Relaxed structures from a DFT study of interstitial H at the Si core of the basal 30° Shockley partial in SiC (P63mc)

They can include metastable forms and reference structures, such as a clean host or a free molecule. Learned potentials proposed many of the starting structures, and made any amorphous part.

The defect in the perfect supercell (C448HSi448), relaxed in r2SCAN:
897
Lattice="18.6574 -20.1532 -1.5388 18.6574 20.1532 1.5388 0 0 12.3107" pbc="T T T"
Si 17.76 -17.617 -0.016
C 17.766 -15.732 -0.005
Si 15.987 -15.109 -0.003
Si 21.324 -15.109 -0.006
C 15.991 -13.224 0
C 21.323 -13.224 -0.002
Si 14.213 -12.593 0
Si 19.546 -12.592 -0.001
Si 24.877 -12.595 -0.001
C 14.215 -10.7 0.001
C 19.547 -10.7 0.001
C 24.877 -10.702 0.001
Si 10.662 -10.078 0.001
Si 15.992 -10.075 0.001
Si 21.324 -10.075 0
Si 26.654 -10.077 0.001
C 10.662 -8.189 0
C 15.992 -8.188 0
C 21.323 -8.188 0
C 26.654 -8.189 0
Si 7.109 -7.561 0
Si 12.438 -7.558 0
Si 17.769 -7.557 0
Si 23.1 -7.557 0
Si 28.43 -7.559 0.001
C 7.107 -5.665 -0.002
C 12.437 -5.663 -0.001
C 17.768 -5.663 -0.001
C 23.1 -5.663 -0.001
C 28.43 -5.664 0
Si 5.332 -5.043 -0.002
Si 10.661 -5.04 -0.001
Si 15.991 -5.039 -0.001
Si 21.323 -5.039 -0.001
Si 26.653 -5.04 0
Si 31.983 -5.041 0
C 5.332 -3.153 -0.001
C 10.661 -3.151 -0.001
C 15.992 -3.151 0
C 21.323 -3.151 0
C 26.654 -3.151 0.001
C 31.986 -3.151 0.002
Si 3.559 -2.523 -0.002
Si 8.886 -2.52 -0.001
Si 14.215 -2.52 0
Si 19.546 -2.52 0
Si 24.877 -2.52 0.001
Si 30.207 -2.52 0.002
C 3.56 -0.627 -0.002
C 8.883 -0.626 0.001
C 14.214 -0.625 0
C 19.546 -0.625 0.001
C 24.878 -0.626 0.002
C 30.209 -0.625 0.003
C 35.54 -0.625 0.001
Si 10.661 -0.001 0.001
Si 15.992 -0.002 0
Si 21.323 -0.002 0.001
Si 26.654 -0.001 0.002
Si 31.982 0.001 0.001
Si 18.639 -20.083 1.394
C 18.662 -18.245 1.531
Si 20.442 -17.618 1.528
C 15.103 -15.737 1.537
C 20.434 -15.734 1.534
Si 18.656 -15.109 1.535
C 13.326 -13.226 1.539
C 18.657 -13.225 1.538
C 23.987 -13.227 1.538
Si 16.879 -12.592 1.539
Si 22.212 -12.593 1.538
C 11.55 -10.701 1.54
C 16.881 -10.7 1.54
C 22.212 -10.7 1.539
Si 13.327 -10.077 1.54
Si 18.658 -10.075 1.539
Si 23.989 -10.076 1.539
C 7.997 -8.19 1.539
C 13.327 -8.189 1.539
C 18.657 -8.188 1.539
C 23.989 -8.189 1.539
C 29.319 -8.19 1.54
Si 9.774 -7.559 1.539
Si 15.104 -7.557 1.539
Si 20.434 -7.557 1.539
Si 25.765 -7.558 1.539
C 9.772 -5.664 1.537
C 15.103 -5.663 1.538
C 20.434 -5.663 1.538
C 25.765 -5.663 1.538
C 31.096 -5.664 1.539
Si 7.997 -5.041 1.537
Si 13.326 -5.039 1.538
Si 18.657 -5.039 1.538
Si 23.988 -5.039 1.538
Si 29.318 -5.04 1.539
C 7.996 -3.152 1.538
C 13.326 -3.151 1.538
C 18.657 -3.151 1.539
C 23.989 -3.151 1.539
C 29.32 -3.151 1.54
Si 6.221 -2.522 1.537
Si 11.55 -2.52 1.538
Si 16.88 -2.52 1.539
Si 22.212 -2.52 1.539
Si 27.542 -2.52 1.54
Si 32.872 -2.521 1.541
C 0.906 -0.631 1.513
C 6.215 -0.627 1.542
C 11.549 -0.625 1.54
C 16.881 -0.625 1.539
C 22.212 -0.625 1.54
C 27.544 -0.625 1.541
C 32.875 -0.625 1.543
Si 2.68 0.005 1.526
Si 7.997 -0.001 1.54
Si 13.327 -0.002 1.539
Si 18.658 -0.002 1.539
Si 23.989 -0.002 1.54
Si 29.32 -0.001 1.542
Si 34.642 0.006 1.529
C 2.667 1.89 1.534
C 7.994 1.887 1.538
C 13.326 1.887 1.538
C 18.657 1.887 1.539
C 23.988 1.887 1.54
C 29.319 1.888 1.541
C 34.648 1.892 1.538
Si 4.447 2.522 1.534
Si 9.773 2.518 1.538
Si 15.103 2.517 1.538
Si 20.434 2.517 1.539
Si 25.765 2.517 1.54
Si 31.094 2.52 1.54
C 4.441 4.414 1.535
C 9.771 4.412 1.537
C 15.102 4.412 1.538
C 20.433 4.412 1.538
C 25.764 4.412 1.538
C 31.095 4.414 1.538
Si 7.995 5.038 1.536
Si 13.326 5.036 1.538
Si 18.656 5.035 1.538
Si 23.987 5.035 1.539
Si 29.317 5.038 1.538
C 7.995 6.926 1.538
C 13.326 6.925 1.539
C 18.657 6.924 1.539
C 23.988 6.924 1.539
C 29.319 6.926 1.539
Si 11.55 7.556 1.539
Si 16.88 7.554 1.539
Si 22.211 7.554 1.539
Si 27.541 7.556 1.539
C 16.881 9.45 1.54
C 22.212 9.449 1.54
C 11.55 9.451 1.54
C 27.543 9.451 1.54
Si 13.327 10.074 1.54
Si 18.658 10.071 1.54
Si 23.989 10.072 1.54
C 13.327 11.963 1.54
C 18.658 11.961 1.54
C 23.989 11.962 1.539
Si 15.103 12.592 1.54
Si 20.435 12.59 1.539
C 15.104 14.489 1.539
C 20.434 14.487 1.537
Si 18.657 15.107 1.537
C 18.658 17 1.541
Si 16.881 17.631 1.538
Si 17.765 -17.629 3.081
C 17.769 -15.741 3.075
Si 15.989 -15.112 3.076
Si 21.322 -15.109 3.075
C 15.992 -13.226 3.078
C 21.322 -13.225 3.077
Si 14.214 -12.594 3.078
Si 19.546 -12.593 3.077
Si 24.877 -12.595 3.077
C 14.216 -10.701 3.079
C 19.546 -10.7 3.078
C 24.877 -10.702 3.078
Si 10.662 -10.078 3.079
Si 15.992 -10.075 3.079
Si 21.324 -10.075 3.078
Si 26.654 -10.077 3.078
C 10.661 -8.189 3.078
C 15.992 -8.188 3.078
C 21.323 -8.188 3.078
C 26.654 -8.189 3.078
Si 7.109 -7.561 3.077
Si 12.438 -7.558 3.078
Si 17.769 -7.557 3.077
Si 23.1 -7.557 3.078
Si 28.43 -7.559 3.078
C 7.108 -5.665 3.076
C 12.437 -5.663 3.076
C 17.768 -5.663 3.077
C 23.099 -5.663 3.077
C 28.43 -5.664 3.077
Si 5.333 -5.045 3.075
Si 10.661 -5.04 3.076
Si 15.992 -5.039 3.077
Si 21.322 -5.039 3.077
Si 26.653 -5.04 3.077
Si 31.983 -5.041 3.078
C 5.331 -3.153 3.076
C 10.661 -3.151 3.077
C 15.992 -3.151 3.077
C 21.323 -3.151 3.078
C 26.654 -3.151 3.079
C 31.987 -3.151 3.08
Si 3.558 -2.53 3.074
Si 8.885 -2.521 3.077
Si 14.215 -2.52 3.077
Si 19.546 -2.52 3.078
Si 24.877 -2.52 3.078
Si 30.207 -2.52 3.079
C 3.536 -0.629 3.08
C 8.883 -0.626 3.079
C 14.215 -0.625 3.078
C 19.546 -0.626 3.078
C 24.878 -0.626 3.079
C 30.211 -0.625 3.081
C 35.554 -0.617 3.075
Si 5.331 0 3.08
Si 10.661 -0.001 3.078
Si 15.992 -0.002 3.078
Si 21.323 -0.002 3.079
Si 26.654 -0.001 3.08
Si 31.984 0.002 3.081
C 5.327 1.886 3.076
C 10.66 1.887 3.077
C 15.992 1.887 3.078
C 21.323 1.887 3.078
C 26.654 1.887 3.079
C 31.985 1.888 3.079
Si 7.108 2.519 3.076
Si 12.438 2.518 3.077
Si 17.768 2.517 3.078
Si 23.099 2.517 3.078
Si 28.429 2.519 3.079
Si 33.757 2.525 3.076
C 7.105 4.412 3.075
C 12.436 4.412 3.076
C 17.768 4.412 3.077
C 23.099 4.412 3.077
C 28.43 4.413 3.077
Si 5.33 5.039 3.074
Si 10.66 5.037 3.076
Si 15.991 5.035 3.077
Si 21.322 5.035 3.077
Si 26.652 5.036 3.077
Si 31.981 5.04 3.076
C 10.661 6.925 3.077
C 15.992 6.924 3.078
C 21.323 6.924 3.078
C 26.653 6.925 3.078
Si 8.885 7.557 3.077
Si 14.215 7.555 3.078
Si 19.546 7.554 3.078
Si 24.877 7.555 3.078
Si 30.206 7.558 3.078
C 19.547 9.449 3.079
C 24.878 9.45 3.079
C 8.885 9.451 3.079
C 14.216 9.45 3.079
Si 10.662 10.075 3.079
Si 15.993 10.072 3.079
Si 21.324 10.071 3.079
Si 26.654 10.074 3.079
C 15.992 11.962 3.079
C 21.324 11.96 3.078
Si 12.438 12.594 3.078
Si 17.769 12.589 3.078
Si 23.101 12.59 3.077
C 17.768 14.487 3.076
C 23.1 14.487 3.076
Si 15.991 15.109 3.077
Si 21.325 15.105 3.075
C 15.995 17.002 3.079
C 21.325 16.999 3.076
Si 19.551 17.62 3.074
C 18.661 -18.258 4.624
Si 20.437 -17.623 4.623
C 15.103 -15.738 4.615
C 20.433 -15.737 4.613
Si 18.656 -15.11 4.615
C 13.326 -13.226 4.617
C 18.657 -13.226 4.616
C 23.987 -13.228 4.615
Si 16.88 -12.593 4.617
Si 22.212 -12.593 4.616
C 11.55 -10.701 4.618
C 16.881 -10.7 4.617
C 22.212 -10.7 4.617
Si 13.327 -10.077 4.617
Si 18.658 -10.075 4.617
Si 23.989 -10.076 4.617
C 7.996 -8.19 4.617
C 13.327 -8.189 4.617
C 18.658 -8.188 4.616
C 23.988 -8.189 4.617
C 29.319 -8.189 4.617
Si 9.773 -7.559 4.616
Si 15.103 -7.557 4.616
Si 20.434 -7.557 4.616
Si 25.765 -7.558 4.617
C 9.772 -5.664 4.615
C 15.103 -5.663 4.615
C 20.434 -5.663 4.616
C 25.765 -5.663 4.616
C 31.096 -5.664 4.616
Si 7.996 -5.042 4.615
Si 13.326 -5.039 4.615
Si 18.657 -5.039 4.616
Si 23.988 -5.039 4.616
Si 29.318 -5.04 4.616
C 7.995 -3.152 4.616
C 13.326 -3.151 4.616
C 18.657 -3.151 4.616
C 23.988 -3.151 4.617
C 29.32 -3.151 4.618
Si 6.221 -2.523 4.616
Si 11.55 -2.52 4.616
Si 16.881 -2.52 4.616
Si 22.212 -2.52 4.617
Si 27.542 -2.52 4.618
Si 32.873 -2.521 4.618
C 6.214 -0.627 4.617
C 11.549 -0.626 4.617
C 16.881 -0.625 4.617
C 22.212 -0.625 4.618
C 27.544 -0.625 4.619
C 32.881 -0.624 4.619
Si 2.683 0.021 4.606
Si 7.997 -0.002 4.617
Si 13.327 -0.002 4.617
Si 18.658 -0.002 4.617
Si 23.989 -0.002 4.618
Si 29.32 -0.001 4.619
Si 34.646 0.012 4.623
C 2.651 1.886 4.613
C 7.994 1.886 4.615
C 13.326 1.887 4.616
C 18.657 1.887 4.617
C 23.988 1.887 4.617
C 29.319 1.888 4.618
C 34.651 1.892 4.618
Si 4.445 2.519 4.614
Si 9.773 2.518 4.615
Si 15.103 2.517 4.616
Si 20.434 2.517 4.617
Si 25.765 2.517 4.617
Si 31.094 2.519 4.618
C 4.437 4.411 4.613
C 9.77 4.412 4.614
C 15.102 4.412 4.615
C 20.433 4.412 4.616
C 25.764 4.412 4.616
C 31.095 4.414 4.615
Si 7.995 5.037 4.614
Si 13.326 5.036 4.615
Si 18.657 5.035 4.616
Si 23.987 5.035 4.616
Si 29.317 5.037 4.616
C 7.995 6.925 4.616
C 13.326 6.925 4.616
C 18.657 6.924 4.617
C 23.988 6.924 4.617
C 29.319 6.926 4.617
Si 11.55 7.556 4.616
Si 16.88 7.554 4.617
Si 22.211 7.554 4.617
Si 27.541 7.556 4.617
C 16.881 9.449 4.618
C 22.212 9.449 4.618
C 11.551 9.451 4.617
C 27.543 9.451 4.618
Si 13.327 10.074 4.618
Si 18.658 10.071 4.618
Si 23.989 10.072 4.617
C 13.327 11.964 4.617
C 18.658 11.961 4.617
C 23.989 11.961 4.616
Si 15.104 12.592 4.617
Si 20.436 12.586 4.616
C 15.104 14.489 4.616
C 20.436 14.484 4.615
Si 18.658 15.099 4.614
C 18.666 16.999 4.62
Si 16.883 17.624 4.613
Si 18.651 -20.118 4.73
C 0.855 -0.673 4.652
H 18.42 19.367 6.027
C 3.527 -0.629 6.146
Si 17.763 -17.624 6.167
C 17.767 -15.736 6.153
Si 15.988 -15.111 6.154
Si 21.323 -15.111 6.154
C 15.991 -13.225 6.155
C 21.323 -13.225 6.154
Si 14.214 -12.594 6.156
Si 19.546 -12.593 6.155
Si 24.877 -12.595 6.154
C 14.216 -10.701 6.156
C 19.547 -10.7 6.156
C 24.877 -10.702 6.156
Si 10.662 -10.078 6.156
Si 15.992 -10.075 6.156
Si 21.324 -10.075 6.156
Si 26.654 -10.077 6.156
C 10.662 -8.189 6.155
C 15.992 -8.188 6.155
C 21.323 -8.188 6.155
C 26.654 -8.189 6.156
Si 7.109 -7.561 6.156
Si 12.438 -7.558 6.155
Si 17.769 -7.557 6.155
Si 23.1 -7.557 6.155
Si 28.43 -7.559 6.156
C 7.108 -5.665 6.154
C 12.437 -5.663 6.154
C 17.768 -5.663 6.154
C 23.099 -5.663 6.155
C 28.43 -5.664 6.155
Si 5.333 -5.044 6.155
Si 10.661 -5.04 6.154
Si 15.992 -5.039 6.154
Si 21.323 -5.039 6.155
Si 26.653 -5.04 6.155
Si 31.983 -5.041 6.155
C 5.331 -3.152 6.155
C 10.661 -3.151 6.155
C 15.992 -3.151 6.155
C 21.323 -3.151 6.155
C 26.654 -3.151 6.156
C 31.987 -3.15 6.156
Si 3.558 -2.529 6.16
Si 8.885 -2.521 6.155
Si 14.215 -2.52 6.155
Si 19.546 -2.52 6.155
Si 24.877 -2.52 6.156
Si 30.207 -2.52 6.157
C 8.882 -0.626 6.155
C 14.215 -0.625 6.156
C 19.546 -0.625 6.156
C 24.878 -0.626 6.157
C 30.211 -0.625 6.157
C 35.552 -0.622 6.164
Si 5.327 0 6.151
Si 10.661 -0.001 6.155
Si 15.992 -0.002 6.156
Si 21.323 -0.002 6.156
Si 26.654 -0.001 6.157
Si 31.984 0.001 6.159
C 5.325 1.886 6.153
C 10.66 1.887 6.154
C 15.992 1.887 6.155
C 21.323 1.887 6.156
C 26.654 1.887 6.157
C 31.985 1.888 6.157
Si 7.107 2.519 6.154
Si 12.438 2.518 6.154
Si 17.768 2.517 6.155
Si 23.099 2.517 6.156
Si 28.429 2.519 6.156
Si 33.756 2.524 6.159
C 7.104 4.412 6.152
C 12.436 4.412 6.154
C 17.768 4.412 6.155
C 23.099 4.412 6.155
C 28.43 4.413 6.155
Si 5.33 5.038 6.153
Si 10.66 5.037 6.154
Si 15.991 5.035 6.154
Si 21.322 5.035 6.155
Si 26.652 5.036 6.155
Si 31.981 5.039 6.154
C 10.661 6.925 6.155
C 15.992 6.924 6.155
C 21.323 6.924 6.156
C 26.653 6.925 6.156
Si 8.885 7.557 6.155
Si 14.215 7.555 6.155
Si 19.546 7.554 6.156
Si 24.877 7.555 6.156
Si 30.206 7.558 6.156
C 19.547 9.449 6.157
C 24.878 9.45 6.157
C 8.885 9.451 6.156
C 14.216 9.45 6.157
Si 10.662 10.075 6.156
Si 15.992 10.072 6.157
Si 21.324 10.07 6.157
Si 26.654 10.074 6.156
C 15.992 11.962 6.156
C 21.325 11.96 6.156
Si 12.438 12.594 6.156
Si 17.769 12.588 6.156
Si 23.103 12.587 6.155
C 17.769 14.487 6.155
C 23.104 14.482 6.154
Si 15.992 15.109 6.155
Si 21.331 15.09 6.155
C 15.997 17.006 6.156
C 21.341 16.983 6.156
Si 19.574 17.546 6.169
Si 18.654 -20.15 7.716
C 18.657 -18.264 7.697
Si 20.434 -17.63 7.696
C 15.102 -15.738 7.692
C 20.432 -15.738 7.691
Si 18.657 -15.11 7.693
C 13.326 -13.226 7.694
C 18.657 -13.225 7.693
C 23.988 -13.227 7.693
Si 16.88 -12.592 7.694
Si 22.212 -12.593 7.693
C 11.55 -10.701 7.695
C 16.881 -10.7 7.695
C 22.212 -10.7 7.695
Si 13.327 -10.076 7.695
Si 18.658 -10.075 7.695
Si 23.989 -10.076 7.695
C 7.997 -8.19 7.694
C 13.327 -8.188 7.694
C 18.658 -8.188 7.694
C 23.989 -8.189 7.694
C 29.319 -8.19 7.695
Si 9.773 -7.559 7.694
Si 15.104 -7.557 7.694
Si 20.435 -7.557 7.694
Si 25.765 -7.558 7.694
C 9.772 -5.664 7.693
C 15.103 -5.663 7.693
C 20.434 -5.663 7.693
C 25.765 -5.663 7.694
C 31.096 -5.664 7.693
Si 7.996 -5.041 7.693
Si 13.326 -5.039 7.693
Si 18.657 -5.039 7.693
Si 23.988 -5.039 7.694
Si 29.318 -5.04 7.694
C 7.995 -3.152 7.693
C 13.326 -3.151 7.694
C 18.657 -3.151 7.694
C 23.989 -3.151 7.695
C 29.32 -3.151 7.695
Si 6.221 -2.522 7.695
Si 11.55 -2.52 7.694
Si 16.88 -2.52 7.694
Si 22.212 -2.52 7.694
Si 27.542 -2.52 7.695
Si 32.872 -2.521 7.697
C 0.901 -0.632 7.73
C 6.212 -0.627 7.691
C 11.549 -0.625 7.694
C 16.881 -0.625 7.695
C 22.212 -0.625 7.695
C 27.544 -0.625 7.696
C 32.875 -0.625 7.698
Si 2.673 0.003 7.707
Si 7.995 -0.001 7.692
Si 13.327 -0.002 7.694
Si 18.658 -0.002 7.695
Si 23.989 -0.002 7.695
Si 29.32 -0.001 7.696
Si 34.645 0.003 7.705
C 2.666 1.888 7.695
C 7.994 1.887 7.692
C 13.326 1.887 7.694
C 18.657 1.887 7.694
C 23.988 1.887 7.695
C 29.319 1.887 7.695
C 34.649 1.89 7.696
Si 4.445 2.521 7.695
Si 9.773 2.518 7.693
Si 15.103 2.517 7.694
Si 20.434 2.517 7.694
Si 25.765 2.517 7.695
Si 31.094 2.519 7.695
C 4.44 4.413 7.691
C 9.771 4.412 7.692
C 15.102 4.412 7.693
C 20.433 4.412 7.694
C 25.764 4.412 7.694
C 31.095 4.414 7.693
Si 7.995 5.037 7.692
Si 13.326 5.036 7.693
Si 18.656 5.035 7.694
Si 23.987 5.035 7.694
Si 29.317 5.037 7.694
C 7.995 6.925 7.693
C 13.326 6.925 7.694
C 18.657 6.924 7.694
C 23.988 6.924 7.695
C 29.319 6.926 7.694
Si 11.55 7.556 7.694
Si 16.88 7.554 7.694
Si 22.211 7.554 7.695
Si 27.541 7.556 7.695
C 16.881 9.449 7.696
C 22.212 9.449 7.696
C 11.551 9.451 7.695
C 27.543 9.451 7.695
Si 13.327 10.074 7.695
Si 18.658 10.071 7.696
Si 23.989 10.072 7.696
C 13.327 11.964 7.695
C 18.658 11.961 7.696
C 23.989 11.961 7.695
Si 15.104 12.592 7.695
Si 20.436 12.586 7.696
C 15.104 14.489 7.693
C 20.436 14.483 7.694
Si 18.657 15.095 7.7
C 18.662 16.99 7.704
Si 16.882 17.625 7.702
Si 17.766 -17.627 9.231
C 17.766 -15.736 9.23
Si 15.989 -15.111 9.231
Si 21.323 -15.112 9.229
C 15.991 -13.225 9.233
C 21.323 -13.225 9.232
Si 14.214 -12.594 9.233
Si 19.546 -12.592 9.232
Si 24.877 -12.595 9.232
C 14.216 -10.7 9.234
C 19.547 -10.699 9.233
C 24.877 -10.701 9.234
Si 10.662 -10.078 9.234
Si 15.992 -10.075 9.234
Si 21.324 -10.075 9.233
Si 26.654 -10.077 9.234
C 10.661 -8.189 9.233
C 15.992 -8.188 9.233
C 21.323 -8.188 9.233
C 26.654 -8.189 9.233
Si 7.109 -7.561 9.233
Si 12.438 -7.558 9.233
Si 17.769 -7.557 9.233
Si 23.1 -7.557 9.233
Si 28.431 -7.559 9.233
C 7.107 -5.665 9.232
C 12.437 -5.663 9.232
C 17.768 -5.663 9.232
C 23.1 -5.663 9.232
C 28.431 -5.664 9.232
Si 5.332 -5.043 9.232
Si 10.661 -5.04 9.232
Si 15.992 -5.039 9.232
Si 21.323 -5.039 9.232
Si 26.653 -5.04 9.233
Si 31.983 -5.041 9.233
C 5.332 -3.153 9.233
C 10.661 -3.151 9.232
C 15.992 -3.151 9.233
C 21.323 -3.151 9.233
C 26.654 -3.151 9.234
C 31.985 -3.151 9.234
Si 3.559 -2.523 9.235
Si 8.885 -2.52 9.232
Si 14.215 -2.52 9.233
Si 19.546 -2.52 9.233
Si 24.877 -2.52 9.234
Si 30.207 -2.52 9.234
C 3.559 -0.627 9.235
C 8.882 -0.626 9.232
C 14.214 -0.625 9.233
C 19.546 -0.625 9.234
C 24.878 -0.626 9.234
C 30.209 -0.626 9.235
C 35.54 -0.626 9.239
Si 5.335 0 9.235
Si 10.661 -0.001 9.232
Si 15.992 -0.002 9.233
Si 21.323 -0.002 9.234
Si 26.654 -0.001 9.235
Si 31.982 0 9.237
C 5.331 1.887 9.232
C 10.66 1.887 9.232
C 15.991 1.887 9.233
C 21.323 1.887 9.233
C 26.654 1.887 9.234
C 31.983 1.888 9.235
Si 7.109 2.52 9.232
Si 12.438 2.518 9.232
Si 17.768 2.517 9.233
Si 23.099 2.517 9.234
Si 28.429 2.519 9.234
Si 33.756 2.523 9.235
C 7.106 4.413 9.23
C 12.437 4.412 9.231
C 17.768 4.412 9.232
C 23.099 4.412 9.233
C 28.43 4.413 9.232
Si 5.331 5.039 9.231
Si 10.661 5.037 9.231
Si 15.991 5.035 9.232
Si 21.322 5.035 9.233
Si 26.652 5.036 9.233
Si 31.981 5.039 9.232
C 10.661 6.925 9.232
C 15.992 6.924 9.233
C 21.323 6.924 9.233
C 26.653 6.925 9.233
Si 8.885 7.557 9.232
Si 14.215 7.555 9.233
Si 19.546 7.554 9.233
Si 24.877 7.555 9.234
Si 30.206 7.558 9.233
C 19.547 9.449 9.235
C 24.878 9.45 9.235
C 8.885 9.451 9.234
C 14.216 9.45 9.234
Si 10.662 10.075 9.234
Si 15.992 10.072 9.235
Si 21.324 10.07 9.235
Si 26.654 10.074 9.234
C 15.992 11.962 9.234
C 21.324 11.96 9.234
Si 12.438 12.594 9.233
Si 17.768 12.587 9.236
Si 23.101 12.59 9.233
C 17.767 14.484 9.236
C 23.1 14.487 9.232
Si 15.991 15.108 9.234
Si 21.324 15.105 9.234
C 15.994 17.001 9.236
C 21.325 16.999 9.235
Si 19.55 17.621 9.245
Si 18.653 -20.148 10.753
C 18.658 -18.262 10.769
Si 20.435 -17.628 10.765
C 15.101 -15.737 10.769
C 20.432 -15.737 10.768
Si 18.657 -15.108 10.766
C 13.326 -13.226 10.772
C 18.657 -13.224 10.771
C 23.988 -13.227 10.771
Si 16.88 -12.592 10.771
Si 22.212 -12.593 10.77
C 11.55 -10.701 10.773
C 16.881 -10.699 10.773
C 22.212 -10.7 10.772
Si 13.327 -10.076 10.773
Si 18.658 -10.075 10.772
Si 23.989 -10.076 10.772
C 7.997 -8.19 10.772
C 13.327 -8.188 10.772
C 18.658 -8.188 10.772
C 23.989 -8.189 10.772
C 29.319 -8.189 10.772
Si 9.774 -7.559 10.772
Si 15.103 -7.557 10.772
Si 20.434 -7.557 10.772
Si 25.765 -7.558 10.772
C 9.772 -5.664 10.77
C 15.103 -5.663 10.771
C 20.434 -5.663 10.771
C 25.765 -5.663 10.771
C 31.096 -5.664 10.772
Si 7.997 -5.042 10.77
Si 13.326 -5.039 10.771
Si 18.657 -5.039 10.771
Si 23.988 -5.039 10.771
Si 29.318 -5.04 10.772
C 7.997 -3.152 10.771
C 13.326 -3.151 10.771
C 18.657 -3.151 10.772
C 23.989 -3.151 10.772
C 29.32 -3.151 10.773
Si 6.223 -2.522 10.771
Si 11.55 -2.52 10.771
Si 16.88 -2.52 10.772
Si 22.212 -2.52 10.772
Si 27.542 -2.52 10.773
Si 32.872 -2.521 10.774
C 0.895 -0.627 10.776
C 6.222 -0.626 10.772
C 11.548 -0.625 10.772
C 16.881 -0.625 10.772
C 22.212 -0.625 10.773
C 27.544 -0.625 10.774
C 32.873 -0.625 10.775
Si 2.672 0.001 10.772
Si 7.999 -0.001 10.772
Si 13.326 -0.002 10.772
Si 18.658 -0.002 10.773
Si 23.989 -0.002 10.773
Si 29.319 -0.001 10.774
Si 34.645 0.001 10.774
C 2.667 1.888 10.77
C 7.996 1.887 10.77
C 13.326 1.887 10.771
C 18.657 1.887 10.772
C 23.988 1.887 10.773
C 29.318 1.887 10.773
C 34.648 1.89 10.773
Si 4.445 2.52 10.77
Si 9.774 2.518 10.771
Si 15.103 2.517 10.771
Si 20.434 2.517 10.772
Si 25.765 2.517 10.773
Si 31.093 2.519 10.773
C 4.441 4.414 10.768
C 9.771 4.413 10.77
C 15.102 4.412 10.771
C 20.433 4.412 10.771
C 25.764 4.412 10.771
C 31.094 4.414 10.771
Si 7.996 5.038 10.77
Si 13.325 5.036 10.771
Si 18.656 5.035 10.771
Si 23.987 5.035 10.772
Si 29.317 5.037 10.771
C 7.996 6.926 10.771
C 13.326 6.925 10.772
C 18.657 6.924 10.772
C 23.988 6.924 10.772
C 29.318 6.926 10.772
Si 11.55 7.556 10.772
Si 16.88 7.554 10.772
Si 22.211 7.554 10.772
Si 27.541 7.556 10.772
C 16.881 9.449 10.773
C 22.212 9.449 10.774
C 11.55 9.451 10.773
C 27.543 9.451 10.773
Si 13.327 10.074 10.773
Si 18.658 10.071 10.774
Si 23.989 10.072 10.773
C 13.327 11.963 10.773
C 18.658 11.961 10.774
C 23.989 11.962 10.772
Si 15.103 12.592 10.773
Si 20.435 12.589 10.773
C 15.103 14.488 10.772
C 20.434 14.486 10.771
Si 18.657 15.107 10.774
C 18.657 16.998 10.777
Si 16.88 17.631 10.777
Si 5.337 0 12.308
C 5.332 1.887 12.308
C 10.66 1.887 12.31
C 15.991 1.887 12.31
C 21.323 1.887 12.311
C 26.654 1.887 12.312
C 31.983 1.888 12.312
Si 7.11 2.52 12.309
Si 12.438 2.518 12.31
Si 17.768 2.517 12.311
Si 23.099 2.517 12.311
Si 28.429 2.519 12.312
Si 33.755 2.524 12.309
C 7.106 4.413 12.308
C 12.437 4.412 12.309
C 17.768 4.412 12.31
C 23.099 4.412 12.31
C 28.43 4.413 12.31
Si 5.331 5.04 12.307
Si 10.661 5.037 12.309
Si 15.991 5.035 12.31
Si 21.322 5.035 12.31
Si 26.652 5.036 12.31
Si 31.981 5.04 12.309
C 10.661 6.925 12.31
C 15.992 6.924 12.311
C 21.323 6.924 12.311
C 26.653 6.925 12.311
Si 8.885 7.557 12.31
Si 14.215 7.555 12.311
Si 19.546 7.554 12.311
Si 24.877 7.555 12.311
Si 30.206 7.558 12.311
C 19.547 9.449 12.312
C 24.878 9.45 12.312
C 8.885 9.451 12.312
C 14.216 9.45 12.312
Si 10.662 10.075 12.312
Si 15.992 10.072 12.312
Si 21.324 10.071 12.312
Si 26.654 10.074 12.312
C 15.992 11.962 12.312
C 21.324 11.961 12.311
Si 12.438 12.594 12.311
Si 17.769 12.59 12.312
Si 23.101 12.591 12.311
C 17.768 14.487 12.311
C 23.099 14.488 12.309
Si 15.99 15.11 12.311
Si 21.324 15.109 12.31
C 15.992 17 12.312
C 21.324 17 12.311
Si 19.549 17.628 12.313
